Relaxed point defects in CdSnIn2N4 (I-42m)

Each is one defect in a periodic cell, named by the atoms that it adds and removes. Nearby atoms may have rearranged, and its site needn't be the most stable one. Unless it was free, the lattice is the bulk crystal's, which may come from another functional.

One N vacancy (Cd8In16N31Sn8, charge +3), relaxed in r2SCAN:
63
Lattice="-10.0762 0 0 0 -10.0762 0 -5.0381 -5.0381 9.835" pbc="T T T"
Cd -5.037 -5.037 -0.001
N -6.373 -8.703 1.24
N -1.348 -8.734 1.213
N -8.698 -6.374 1.239
N -3.686 -6.383 1.229
N -6.382 -3.685 1.23
N -1.342 -3.683 1.242
N -8.735 -1.349 1.215
N -3.677 -1.343 1.246
In -7.316 -10.27 2.241
In -10.268 -7.313 2.242
In -2.536 -10.05 2.447
In -2.551 -5.006 2.439
In -10.052 -2.54 2.444
In -5.007 -2.549 2.44
In -5.015 -7.538 2.465
In -7.536 -5.016 2.466
N -11.205 -11.208 3.638
N -6.204 -11.28 3.7
N -3.868 -8.903 3.674
N -11.279 -6.201 3.696
N -6.193 -6.196 3.668
N -8.9 -3.87 3.675
N -3.853 -3.853 3.688
Sn -5.025 -10.078 4.911
Cd -2.549 -7.556 4.919
Sn -10.075 -5.028 4.91
Sn -5.02 -5.022 4.926
Cd -7.552 -2.555 4.921
Cd -2.534 -2.537 4.93
Sn -10.26 -10.266 5.138
Cd -7.393 -7.396 5.081
N -3.86 -11.254 6.144
N -6.223 -8.922 6.137
N -8.92 -6.232 6.135
N -11.247 -3.864 6.144
N -8.876 -11.284 6.189
N -11.277 -8.88 6.185
N -3.865 -6.214 6.154
N -6.21 -3.873 6.156
In -10.1 -12.65 7.424
In -5.041 -12.603 7.37
In -12.647 -10.102 7.42
In -7.548 -10.064 7.407
In -10.067 -7.549 7.409
In -5.036 -7.547 7.376
In -12.602 -5.04 7.37
In -7.548 -5.038 7.377
N -13.768 -13.77 8.591
N -8.728 -13.794 8.597
N -11.419 -11.423 8.6
N -6.371 -11.422 8.595
N -13.786 -8.729 8.593
N -8.73 -8.73 8.603
N -11.422 -6.372 8.597
N -6.386 -6.387 8.587
Sn -12.602 -12.604 9.816
Sn -7.58 -12.581 9.802
Cd -5.054 -10.047 9.818
Sn -12.583 -7.58 9.802
Sn -7.551 -7.553 9.832
Cd -10.044 -5.061 9.82
Cd -5.039 -5.04 9.802

One N vacancy (Cd8In16N31Sn8, charge +1), loosely relaxed in r2SCAN:
63
Lattice="-10.0762 0 0 0 -10.0762 0 -5.0381 -5.0381 9.835" pbc="T T T"
Cd -5.042 -10.082 0.017
Cd -5.038 -5.037 0.005
Sn -7.552 -2.514 0
Sn -2.519 -2.523 0
N -1.344 -8.74 1.238
N -8.722 -6.399 1.247
N -3.694 -6.394 1.234
N -6.389 -3.692 1.24
N -1.341 -3.696 1.237
N -3.688 -1.349 1.243
N -6.409 -8.733 1.262
N -8.735 -1.335 1.251
In -10.12 -7.512 2.415
In -2.526 -5.039 2.447
In -7.545 -10.097 2.458
In -2.521 -10.081 2.464
In -5.029 -7.561 2.461
In -7.556 -5.031 2.462
In -10.081 -2.526 2.463
In -5.039 -2.522 2.456
N -11.221 -11.226 3.681
N -6.217 -11.246 3.685
N -3.862 -8.905 3.679
N -11.248 -6.216 3.682
N -6.224 -6.228 3.678
N -8.901 -3.867 3.678
N -3.864 -3.867 3.681
Cd -12.579 -12.586 4.914
Cd -7.562 -12.6 4.93
Sn -5.03 -10.077 4.916
Sn -10.007 -10.019 4.857
Cd -2.523 -7.563 4.925
Sn -10.073 -5.036 4.913
Sn -5.039 -5.04 4.919
Cd -7.529 -7.538 4.952
N -8.911 -11.231 6.136
N -11.216 -8.899 6.128
N -6.226 -8.906 6.139
N -8.903 -6.237 6.135
N -11.244 -3.87 6.148
N -3.859 -11.248 6.152
N -3.868 -6.217 6.152
N -6.213 -3.872 6.155
In -10.077 -12.589 7.363
In -5.036 -12.596 7.37
In -12.568 -10.08 7.354
In -7.567 -10.08 7.381
In -10.08 -7.56 7.388
In -5.036 -7.562 7.377
In -12.596 -5.04 7.369
In -7.561 -5.042 7.376
N -13.768 -13.773 8.59
N -8.745 -13.779 8.597
N -11.417 -11.424 8.598
N -6.381 -11.423 8.592
N -13.747 -8.73 8.587
N -8.732 -8.731 8.6
N -11.422 -6.377 8.6
N -6.386 -6.39 8.592
Sn -12.596 -12.601 9.821
Sn -7.56 -12.595 9.824
Cd -5.033 -10.071 9.822
Cd -5.039 -5.043 9.817

One N vacancy (Cd8In16N31Sn8, charge +2, atomic moments summing to 0.6 μB), relaxed in r2SCAN:
63
Lattice="-10.0762 0 0 0 -10.0762 0 -5.0381 -5.0381 9.835" pbc="T T T"
Cd -5.038 -5.037 0.001
Cd -5.026 -0.012 0.002
N -1.353 -8.742 1.223
N -8.712 -6.387 1.246
N -3.693 -6.39 1.231
N -6.386 -3.69 1.235
N -1.342 -3.692 1.237
N -8.743 -1.349 1.231
N -3.684 -1.347 1.242
N -6.393 -8.721 1.253
In -10.205 -7.413 2.329
In -7.436 -10.192 2.354
In -2.541 -5.023 2.44
In -5.024 -2.536 2.445
In -2.53 -10.071 2.458
In -5.022 -7.551 2.464
In -7.547 -5.022 2.466
In -10.074 -2.536 2.457
N -6.206 -11.269 3.697
N -11.218 -11.221 3.667
N -3.865 -8.905 3.677
N -11.27 -6.205 3.693
N -6.208 -6.212 3.674
N -8.901 -3.868 3.678
N -3.856 -3.858 3.685
Cd -12.591 -12.594 4.925
Sn -5.025 -10.079 4.915
Cd -2.536 -7.563 4.928
Sn -10.075 -5.03 4.913
Sn -5.029 -5.031 4.923
Cd -7.559 -2.54 4.931
Sn -10.088 -10.097 4.959
Cd -7.461 -7.467 5.023
N -3.857 -11.253 6.149
N -6.221 -8.917 6.142
N -8.915 -6.232 6.139
N -11.248 -3.865 6.146
N -8.893 -11.255 6.162
N -11.243 -8.892 6.155
N -3.865 -6.215 6.155
N -6.21 -3.872 6.157
In -10.091 -12.608 7.383
In -5.038 -12.6 7.372
In -12.595 -10.092 7.377
In -7.558 -10.076 7.394
In -10.078 -7.556 7.398
In -5.034 -7.556 7.377
In -12.6 -5.039 7.372
In -7.556 -5.039 7.376
N -13.769 -13.772 8.594
N -8.741 -13.782 8.593
N -11.418 -11.425 8.601
N -6.373 -11.421 8.596
N -13.76 -8.734 8.587
N -8.732 -8.732 8.6
N -11.422 -6.372 8.6
N -6.387 -6.39 8.587
Sn -12.599 -12.603 9.82
Sn -7.571 -12.586 9.811
Cd -5.04 -10.06 9.82
Sn -12.587 -7.566 9.82
Sn -7.555 -7.559 9.831
Cd -5.042 -5.045 9.808

One Cd vacancy (Cd7In16N32Sn8, charge -2), relaxed in r2SCAN:
63
Lattice="-10.0762 0 0 0 -10.0762 0 -5.0381 -5.0381 9.835" pbc="T T T"
Sn -2.503 -7.572 0.015
Cd -10.074 -5.038 0
Sn -7.57 -2.506 0.014
Cd -5.037 0 0.001
N -6.379 -8.718 1.235
N -8.716 -6.38 1.234
N -3.703 -6.373 1.233
N -6.369 -3.706 1.231
N -1.357 -3.696 1.235
N -3.694 -1.359 1.234
N -1.385 -8.691 1.272
N -8.685 -1.391 1.274
In -7.588 -10.081 2.412
In -2.486 -10.071 2.413
In -10.081 -7.588 2.413
In -10.071 -2.487 2.413
In -5.031 -7.559 2.455
In -7.558 -5.031 2.454
In -2.517 -5.045 2.454
In -5.044 -2.517 2.453
N -11.257 -11.259 3.683
N -6.213 -11.239 3.669
N -8.892 -8.894 3.682
N -3.862 -8.916 3.671
N -11.237 -6.213 3.671
N -6.209 -6.21 3.68
N -8.913 -3.863 3.67
N -3.865 -3.866 3.679
Cd -12.596 -12.6 4.935
Sn -10.074 -10.076 4.902
Sn -5.037 -10.078 4.913
Cd -7.551 -7.556 4.935
Cd -2.514 -7.561 4.9
Sn -10.074 -5.039 4.913
Sn -5.037 -5.038 4.924
Cd -7.557 -2.518 4.9
N -8.902 -11.249 6.146
N -11.245 -8.906 6.146
N -3.855 -6.219 6.145
N -6.216 -3.859 6.146
N -3.875 -11.252 6.157
N -6.196 -8.905 6.157
N -8.9 -6.2 6.157
N -11.247 -3.879 6.157
In -10.08 -12.598 7.373
In -5.03 -12.63 7.418
In -12.595 -10.083 7.372
In -7.554 -10.071 7.373
In -10.069 -7.557 7.373
In -5.043 -7.526 7.415
In -12.626 -5.031 7.416
In -7.523 -5.045 7.416
N -8.733 -13.76 8.593
N -13.727 -13.732 8.561
N -11.404 -11.408 8.595
N -6.392 -11.419 8.593
N -13.756 -8.736 8.592
N -8.743 -8.747 8.595
N -11.415 -6.395 8.592
N -6.419 -6.424 8.559
Sn -12.607 -12.608 9.811
Cd -10.073 -10.078 9.834
Sn -7.542 -7.544 9.81

One Cd vacancy (Cd7In16N32Sn8, charge -1, atomic moments summing to 0.7 μB), loosely relaxed in r2SCAN:
63
Lattice="-10.0762 0 0 0 -10.0762 0 -5.0381 -5.0381 9.835" pbc="T T T"
Sn -7.556 -7.561 0.003
Cd -10.073 -5.038 0.002
Sn -7.565 -2.51 0.016
Sn -2.516 -2.52 0.003
Cd -5.038 -0.002 0.002
N -6.375 -8.724 1.24
N -8.718 -6.378 1.239
N -3.7 -6.376 1.233
N -6.365 -3.71 1.233
N -1.351 -3.699 1.241
N -3.696 -1.356 1.239
N -1.41 -8.664 1.29
N -8.688 -1.387 1.263
In -7.587 -10.086 2.415
In -2.494 -10.083 2.428
In -10.068 -7.58 2.428
In -10.065 -2.488 2.416
In -5.03 -7.56 2.46
In -7.556 -5.028 2.462
In -2.515 -5.045 2.46
In -5.047 -2.518 2.461
N -11.253 -11.259 3.682
N -6.213 -11.237 3.674
N -8.891 -8.898 3.68
N -3.855 -8.913 3.672
N -11.239 -6.219 3.672
N -6.208 -6.212 3.68
N -8.914 -3.862 3.675
N -3.863 -3.867 3.68
Sn -10.074 -10.076 4.903
Sn -5.034 -10.076 4.912
Cd -12.589 -7.562 4.908
Cd -7.55 -7.558 4.927
Sn -10.075 -5.041 4.913
Sn -5.036 -5.039 4.921
Cd -12.594 -2.525 4.927
Cd -7.56 -2.515 4.898
N -8.903 -11.248 6.148
N -11.244 -8.908 6.149
N -3.858 -6.218 6.149
N -6.215 -3.86 6.144
N -3.869 -11.253 6.156
N -6.193 -8.897 6.158
N -8.899 -6.206 6.155
N -11.255 -3.883 6.159
In -10.081 -12.601 7.364
In -5.045 -12.611 7.395
In -12.595 -10.08 7.371
In -7.552 -10.07 7.364
In -10.071 -7.557 7.371
In -5.024 -7.539 7.408
In -12.614 -5.052 7.408
In -7.541 -5.03 7.394
N -13.705 -13.701 8.533
N -6.453 -6.45 8.531
N -8.737 -13.761 8.591
N -11.409 -11.418 8.592
N -6.39 -11.414 8.591
N -13.754 -8.739 8.596
N -8.735 -8.743 8.593
N -11.411 -6.398 8.596
Sn -7.554 -12.597 9.83
Cd -10.076 -10.077 9.834

One Sn vacancy (Cd8In16N32Sn7, charge -4), loosely relaxed in r2SCAN:
63
Lattice="-10.0762 0 0 0 -10.0762 0 -5.0381 -5.0381 9.835" pbc="T T T"
Cd -10.076 -10.073 0.042
Sn -7.556 -2.518 -0.001
N -6.366 -8.734 1.206
N -1.362 -8.713 1.241
N -8.733 -6.374 1.212
N -3.701 -6.374 1.231
N -6.375 -3.699 1.234
N -1.34 -3.708 1.206
N -8.716 -1.359 1.241
N -3.699 -1.341 1.212
In -5.019 -2.512 2.45
In -2.464 -10.105 2.516
In -7.605 -10.043 2.508
In -10.046 -7.61 2.514
In -5.051 -7.563 2.451
In -7.561 -5.056 2.45
In -2.511 -5.024 2.45
In -10.108 -2.47 2.508
N -11.307 -11.315 3.643
N -8.835 -8.841 3.641
N -6.19 -11.252 3.656
N -3.878 -8.894 3.664
N -11.256 -6.196 3.664
N -6.203 -6.205 3.678
N -8.898 -3.884 3.657
N -3.869 -3.871 3.677
Cd -12.55 -12.545 4.902
Cd -7.607 -12.543 4.922
Sn -5.039 -10.074 4.914
Cd -12.527 -7.623 4.942
Cd -7.607 -7.602 4.905
Sn -10.077 -5.036 4.914
Sn -5.035 -5.039 4.914
N -3.865 -6.209 6.148
N -6.209 -3.865 6.142
N -8.843 -11.307 6.189
N -3.888 -11.251 6.17
N -11.274 -8.875 6.189
N -6.19 -8.894 6.168
N -8.899 -6.186 6.17
N -11.257 -3.883 6.168
In -10.059 -12.538 7.316
In -7.611 -10.092 7.318
In -12.546 -10.042 7.32
In -10.108 -7.602 7.322
In -5.057 -12.587 7.377
In -5.022 -7.559 7.379
In -12.592 -5.051 7.379
In -7.563 -5.016 7.377
N -13.78 -13.775 8.594
N -8.739 -13.77 8.607
N -11.44 -11.433 8.589
N -6.38 -11.412 8.608
N -13.781 -8.731 8.618
N -8.717 -8.71 8.589
N -11.42 -6.368 8.619
N -6.375 -6.369 8.593
Sn -12.597 -12.597 9.832
Sn -7.561 -12.59 9.829
Cd -10.076 -10.074 9.792
Cd -5.037 -10.081 9.83
Sn -7.553 -7.552 9.832
Cd -10.068 -5.037 9.832

One Sn vacancy (Cd8In16N32Sn7, charge -2, atomic moments summing to 1.4 μB), relaxed in r2SCAN:
63
Lattice="-10.0762 0 0 0 -10.0762 0 -5.0381 -5.0381 9.835" pbc="T T T"
Cd -10.074 -10.075 0.018
Sn -7.559 -7.57 0.003
Sn -2.503 -2.514 0.003
N -6.382 -8.75 1.228
N -1.358 -8.715 1.22
N -8.726 -6.379 1.224
N -3.694 -6.381 1.239
N -6.371 -3.703 1.239
N -1.325 -3.694 1.228
N -8.715 -1.36 1.223
N -3.694 -1.347 1.224
In -5.054 -7.56 2.448
In -2.516 -5.021 2.449
In -7.573 -10.099 2.484
In -2.509 -10.057 2.462
In -10.094 -7.563 2.461
In -7.553 -5.052 2.459
In -10.053 -2.503 2.484
In -5.023 -2.521 2.458
N -11.368 -11.356 3.562
N -8.794 -8.78 3.562
N -6.194 -11.266 3.672
N -3.884 -8.898 3.665
N -11.253 -6.19 3.666
N -6.209 -6.219 3.687
N -8.884 -3.88 3.672
N -3.856 -3.866 3.687
Cd -12.557 -12.574 4.936
Sn -5.041 -10.081 4.915
Cd -7.576 -7.593 4.937
Cd -2.516 -7.559 4.883
Sn -10.069 -5.034 4.916
Sn -5.038 -5.038 4.918
Cd -7.619 -12.531 4.962
N -6.21 -3.866 6.145
N -3.88 -11.264 6.158
N -8.902 -11.245 6.161
N -6.191 -8.906 6.167
N -8.888 -6.195 6.16
N -3.863 -6.211 6.153
N -11.244 -3.882 6.168
N -11.406 -8.745 6.296
In -10.039 -12.543 7.317
In -7.605 -10.109 7.319
In -5.056 -12.598 7.379
In -12.583 -10.12 7.372
In -10.031 -7.568 7.373
In -5.027 -7.564 7.377
In -12.586 -5.047 7.377
In -7.554 -5.019 7.38
N -13.771 -13.778 8.592
N -8.738 -13.777 8.607
N -11.42 -11.448 8.606
N -6.372 -11.412 8.608
N -13.761 -8.74 8.6
N -8.701 -8.729 8.607
N -11.41 -6.389 8.601
N -6.372 -6.378 8.592
Sn -7.565 -12.584 9.817
Cd -10.069 -10.08 9.81
Cd -5.035 -10.081 9.83
Sn -12.58 -7.57 9.83
Cd -10.069 -5.039 9.83

One Sn vacancy (Cd8In16N32Sn7, charge -3, atomic moments summing to 0.7 μB), loosely relaxed in r2SCAN:
63
Lattice="-10.0762 0 0 0 -10.0762 0 -5.0381 -5.0381 9.835" pbc="T T T"
Cd -10.077 -10.073 0.024
N -6.37 -8.733 1.22
N -1.364 -8.71 1.227
N -8.732 -6.38 1.227
N -3.702 -6.372 1.239
N -6.375 -3.7 1.242
N -1.341 -3.702 1.221
N -8.715 -1.358 1.229
N -3.694 -1.343 1.228
In -7.567 -10.085 2.475
In -2.504 -10.059 2.48
In -10.09 -7.573 2.482
In -5.051 -7.555 2.457
In -7.556 -5.054 2.458
In -2.518 -5.023 2.458
In -10.062 -2.506 2.474
In -5.021 -2.519 2.458
N -11.361 -11.364 3.553
N -8.787 -8.792 3.555
N -6.188 -11.258 3.667
N -3.882 -8.888 3.675
N -11.262 -6.194 3.674
N -6.213 -6.216 3.695
N -8.892 -3.886 3.668
N -3.858 -3.86 3.694
Cd -12.552 -12.548 4.942
Cd -7.605 -12.545 4.943
Sn -5.039 -10.074 4.921
Cd -7.603 -7.599 4.941
Sn -10.077 -5.036 4.921
Sn -5.035 -5.038 4.926
Cd -12.533 -7.618 4.958
N -8.862 -11.288 6.174
N -3.881 -11.248 6.172
N -11.257 -8.894 6.167
N -6.196 -8.898 6.171
N -8.902 -6.193 6.172
N -3.866 -6.209 6.157
N -11.252 -3.877 6.17
N -6.209 -3.866 6.152
In -10.054 -12.532 7.321
In -7.618 -10.097 7.322
In -12.538 -10.039 7.323
In -10.11 -7.613 7.323
In -5.055 -12.584 7.381
In -5.024 -7.562 7.384
In -12.589 -5.05 7.383
In -7.566 -5.019 7.382
N -13.777 -13.772 8.597
N -8.743 -13.769 8.609
N -11.438 -11.431 8.596
N -6.38 -11.407 8.61
N -13.779 -8.736 8.619
N -8.718 -8.713 8.596
N -11.414 -6.371 8.618
N -6.378 -6.372 8.597
Sn -12.596 -12.596 9.833
Sn -7.57 -12.58 9.822
Cd -10.077 -10.073 9.797
Cd -5.035 -10.081 9.83
Sn -12.585 -7.564 9.827
Sn -7.554 -7.554 9.833
Cd -10.069 -5.039 9.829

One Sn vacancy (Cd8In16N32Sn7, charge -1, atomic moments summing to 2.1 μB), relaxed in r2SCAN:
63
Lattice="-10.0762 0 0 0 -10.0762 0 -5.0381 -5.0381 9.835" pbc="T T T"
Cd -10.079 -10.071 0.013
Sn -7.573 -7.568 0.005
Cd -10.068 -5.035 0.007
Sn -2.505 -2.501 0.006
Cd -5.038 -0.007 0.006
N -6.384 -8.741 1.223
N -1.361 -8.716 1.22
N -8.737 -6.383 1.228
N -3.698 -6.376 1.233
N -6.378 -3.696 1.234
N -1.333 -3.692 1.224
N -8.72 -1.356 1.211
N -3.691 -1.337 1.227
In -5.053 -7.557 2.447
In -7.558 -5.051 2.447
In -2.519 -5.021 2.447
In -5.024 -2.516 2.447
In -7.579 -10.093 2.464
In -2.499 -10.06 2.474
In -10.097 -7.573 2.47
In -10.063 -2.493 2.468
N -11.338 -11.336 3.588
N -8.801 -8.799 3.577
N -6.198 -11.253 3.659
N -3.883 -8.895 3.662
N -11.256 -6.191 3.663
N -6.214 -6.214 3.679
N -8.897 -3.876 3.658
N -3.861 -3.859 3.68
Cd -12.571 -12.563 4.919
Sn -5.042 -10.074 4.906
Cd -7.583 -7.575 4.926
Cd -2.51 -7.566 4.883
Sn -10.076 -5.031 4.906
Sn -5.037 -5.037 4.909
Cd -7.555 -2.52 4.871
N -3.864 -6.211 6.14
N -6.208 -3.867 6.142
N -3.89 -11.259 6.152
N -6.192 -8.889 6.152
N -8.893 -6.184 6.153
N -11.263 -3.881 6.151
N -8.713 -11.436 6.34
N -11.391 -8.759 6.29
In -10.122 -12.615 7.387
In -5.054 -12.597 7.373
In -12.602 -10.109 7.362
In -7.534 -10.03 7.389
In -10.041 -7.55 7.364
In -5.024 -7.549 7.372
In -12.603 -5.05 7.371
In -7.554 -5.02 7.374
N -13.775 -13.773 8.587
N -8.738 -13.775 8.605
N -11.437 -11.43 8.609
N -6.374 -11.414 8.606
N -13.77 -8.736 8.594
N -8.719 -8.714 8.609
N -11.414 -6.38 8.594
N -6.377 -6.375 8.587
Sn -7.567 -12.584 9.824
Cd -10.076 -10.074 9.819
Sn -12.585 -7.565 9.822

One In vacancy (Cd8In15N32Sn8, charge -3), loosely relaxed in r2SCAN:
63
Lattice="-10.0762 0 0 0 -10.0762 0 -5.0381 -5.0381 9.835" pbc="T T T"
Sn -2.498 -7.591 0.032
Sn -7.574 -7.523 0.027
Cd -10.077 -10.018 0.059
Cd -10.076 -5.099 0.061
N -1.4 -8.8 1.189
N -6.369 -8.74 1.219
N -3.704 -6.376 1.223
N -8.671 -6.318 1.184
N -6.376 -3.681 1.24
N -1.352 -3.684 1.229
N -8.723 -1.357 1.226
N -3.699 -1.362 1.238
In -2.493 -10.046 2.443
In -7.589 -5.069 2.444
In -7.587 -10.043 2.466
In -5.041 -7.555 2.453
In -2.488 -5.073 2.47
In -10.077 -2.517 2.46
In -5.037 -2.52 2.457
N -11.263 -11.262 3.688
N -6.201 -11.255 3.67
N -8.824 -8.953 3.731
N -3.878 -8.907 3.684
N -11.314 -6.164 3.727
N -6.202 -6.203 3.685
N -3.875 -3.859 3.674
N -8.893 -3.849 3.688
Cd -7.558 -12.583 4.919
Sn -10.045 -10.052 4.874
Sn -5.05 -10.075 4.915
Cd -12.541 -7.554 4.862
Cd -7.609 -7.555 4.87
Sn -10.11 -5.058 4.879
Sn -5.029 -5.037 4.917
Cd -12.593 -2.533 4.921
N -8.911 -11.258 6.161
N -3.874 -11.251 6.157
N -11.248 -8.926 6.154
N -6.21 -8.899 6.159
N -8.904 -6.185 6.157
N -3.868 -6.216 6.161
N -11.242 -3.855 6.168
N -6.203 -3.861 6.159
In -10.076 -7.557 7.345
In -10.073 -12.596 7.371
In -5.039 -12.593 7.4
In -12.592 -10.084 7.381
In -7.567 -10.08 7.363
In -5.036 -7.559 7.376
In -12.588 -5.035 7.366
In -7.559 -5.03 7.384
N -13.747 -13.767 8.589
N -8.742 -13.764 8.579
N -11.406 -11.428 8.575
N -6.407 -11.422 8.591
N -13.773 -8.733 8.59
N -8.734 -8.724 8.587
N -11.418 -6.393 8.587
N -6.377 -6.387 8.588
Cd -10.088 -10.079 9.833
Sn -12.595 -7.568 9.831
Sn -7.556 -7.55 9.83
Cd -10.062 -5.038 9.831

One In vacancy (Cd8In15N32Sn8, charge -1, atomic moments summing to 1.4 μB), loosely relaxed in r2SCAN:
63
Lattice="-10.0762 0 0 0 -10.0762 0 -5.0381 -5.0381 9.835" pbc="T T T"
Cd -10.031 -10.077 0.025
Sn -7.553 -7.584 0.003
Sn -7.549 -2.529 -0.001
Cd -5.037 -0.005 0.003
N -1.454 -8.877 1.1
N -8.624 -6.215 1.091
N -6.38 -8.744 1.241
N -3.702 -6.381 1.231
N -6.368 -3.695 1.238
N -1.354 -3.674 1.232
N -8.711 -1.368 1.24
N -3.694 -1.348 1.24
In -2.524 -5.029 2.44
In -7.589 -10.058 2.49
In -2.514 -10.084 2.494
In -5.04 -7.562 2.46
In -7.546 -5.032 2.49
In -10.075 -2.514 2.464
In -5.038 -2.513 2.466
N -11.252 -11.266 3.697
N -6.2 -11.26 3.682
N -8.853 -8.931 3.706
N -3.872 -8.907 3.686
N -6.2 -6.214 3.688
N -8.894 -3.855 3.689
N -3.871 -3.859 3.68
N -11.383 -6.115 3.781
Cd -7.556 -12.577 4.933
Sn -5.047 -10.079 4.922
Sn -10.039 -10.049 4.88
Cd -12.563 -7.59 4.905
Cd -7.606 -7.571 4.869
Sn -10.067 -5.044 4.911
Sn -5.029 -5.04 4.919
Cd -12.592 -2.528 4.929
N -8.916 -11.259 6.171
N -3.866 -11.252 6.159
N -11.24 -8.928 6.162
N -6.204 -8.894 6.159
N -8.896 -6.202 6.164
N -3.857 -6.22 6.152
N -11.243 -3.868 6.165
N -6.204 -3.868 6.157
In -10.074 -12.598 7.374
In -5.038 -12.595 7.379
In -12.589 -10.085 7.375
In -7.568 -10.068 7.352
In -10.076 -7.561 7.357
In -5.033 -7.559 7.372
In -12.586 -5.048 7.37
In -7.552 -5.036 7.378
N -13.761 -13.776 8.584
N -8.738 -13.777 8.591
N -11.423 -11.435 8.597
N -6.397 -11.416 8.577
N -13.763 -8.734 8.591
N -8.729 -8.724 8.593
N -11.415 -6.393 8.594
N -6.369 -6.376 8.6
Sn -7.57 -12.577 9.82
Cd -10.079 -10.077 9.823
Cd -5.078 -10.067 9.829
Sn -7.56 -7.545 9.829

One In vacancy (Cd8In15N32Sn8, charge -2, atomic moments summing to 0.7 μB), loosely relaxed in r2SCAN:
63
Lattice="-10.0762 0 0 0 -10.0762 0 -5.0381 -5.0381 9.835" pbc="T T T"
Sn -2.501 -7.593 0.028
Cd -5.038 -5.043 0.001
Cd -0.059 -5.045 0
Cd -5.022 -0.006 0.001
Cd -10.078 -10.044 0.058
N -8.591 -6.192 1.071
N -1.39 -8.806 1.169
N -6.381 -8.744 1.24
N -3.7 -6.383 1.226
N -6.378 -3.695 1.242
N -1.362 -3.68 1.232
N -8.722 -1.366 1.229
N -3.7 -1.358 1.244
In -2.485 -10.039 2.442
In -7.591 -10.067 2.481
In -5.034 -7.558 2.459
In -2.494 -5.069 2.466
In -7.547 -5.018 2.51
In -10.085 -2.514 2.46
In -5.032 -2.521 2.464
N -11.263 -11.258 3.685
N -6.2 -11.265 3.677
N -8.815 -8.953 3.735
N -3.873 -8.911 3.681
N -6.203 -6.214 3.692
N -11.319 -6.135 3.744
N -3.877 -3.868 3.674
N -8.901 -3.845 3.697
Cd -12.528 -7.567 4.849
Cd -7.56 -12.573 4.938
Sn -5.048 -10.077 4.915
Sn -10.048 -10.047 4.871
Cd -7.612 -7.558 4.885
Sn -10.103 -5.049 4.903
Sn -5.024 -5.043 4.924
Cd -2.519 -2.535 4.916
N -8.926 -11.254 6.167
N -3.872 -11.256 6.156
N -11.248 -8.925 6.154
N -6.206 -8.905 6.16
N -8.905 -6.188 6.165
N -3.862 -6.232 6.154
N -11.25 -3.85 6.177
N -6.206 -3.868 6.16
In -10.076 -12.594 7.374
In -5.045 -12.595 7.389
In -12.595 -10.083 7.369
In -7.573 -10.076 7.356
In -10.078 -7.56 7.351
In -5.041 -7.562 7.371
In -12.59 -5.053 7.358
In -7.56 -5.03 7.392
N -13.763 -13.782 8.586
N -8.751 -13.761 8.585
N -11.426 -11.425 8.597
N -6.412 -11.427 8.585
N -13.771 -8.741 8.593
N -8.738 -8.729 8.591
N -11.421 -6.396 8.594
N -6.38 -6.395 8.585
Sn -12.583 -12.63 9.825
Sn -12.595 -7.571 9.832
Sn -7.566 -7.544 9.828

One interstitial N atom (Cd8In16N33Sn8, charge +1, atomic moments summing to 1.5 μB), loosely relaxed in r2SCAN:
65
Lattice="-10.0762 0 0 0 -10.0762 0 -5.0381 -5.0381 9.835" pbc="T T T"
Cd -0.024 -10.065 0.022
Sn -7.578 -7.577 0.004
Cd -0.04 -5.038 0.002
Sn -7.571 -2.54 0.001
N -6.293 -8.726 1.14
N -1.425 -8.729 1.201
N -8.747 -6.399 1.249
N -3.715 -6.366 1.234
N -6.406 -3.699 1.249
N -1.357 -3.68 1.236
N -3.707 -1.357 1.224
N -8.736 -1.342 1.243
In -7.284 -10.238 2.247
In -10.29 -7.394 2.322
In -2.562 -5.002 2.443
In -5.012 -2.564 2.448
In -2.569 -10.074 2.453
In -5.051 -7.543 2.455
In -7.581 -5.042 2.473
In -10.091 -2.517 2.467
N -8.175 -8.81 3.588
N -11.334 -11.296 3.676
N -6.161 -11.31 3.691
N -9.45 -8.853 3.744
N -3.892 -8.897 3.681
N -11.328 -6.164 3.699
N -6.194 -6.177 3.671
N -8.928 -3.866 3.684
N -3.868 -3.866 3.687
Sn -5.046 -10.077 4.926
Cd -2.559 -7.551 4.933
Sn -10.107 -5.028 4.923
Sn -5.035 -5.018 4.925
Cd -7.577 -2.517 4.911
Cd -2.582 -2.556 4.959
Sn -10.319 -10.225 5.077
Cd -7.371 -7.364 5.146
N -6.231 -3.86 6.147
N -8.935 -11.26 6.163
N -3.898 -11.258 6.174
N -11.361 -8.911 6.23
N -6.186 -8.916 6.205
N -8.947 -6.202 6.177
N -3.889 -6.206 6.168
N -11.278 -3.872 6.17
In -10.123 -12.612 7.399
In -5.076 -12.599 7.389
In -12.685 -10.095 7.446
In -7.583 -10.065 7.375
In -10.113 -7.569 7.384
In -5.033 -7.54 7.417
In -12.626 -5.038 7.393
In -7.564 -5.017 7.38
N -13.802 -13.771 8.607
N -8.747 -13.758 8.559
N -11.456 -11.423 8.61
N -6.418 -11.415 8.593
N -13.813 -8.73 8.64
N -8.754 -8.728 8.592
N -11.455 -6.394 8.597
N -6.402 -6.369 8.6
Sn -7.622 -12.575 9.804
Cd -10.104 -10.074 9.831
Sn -7.568 -7.557 9.823
Cd -10.031 -5.072 9.755
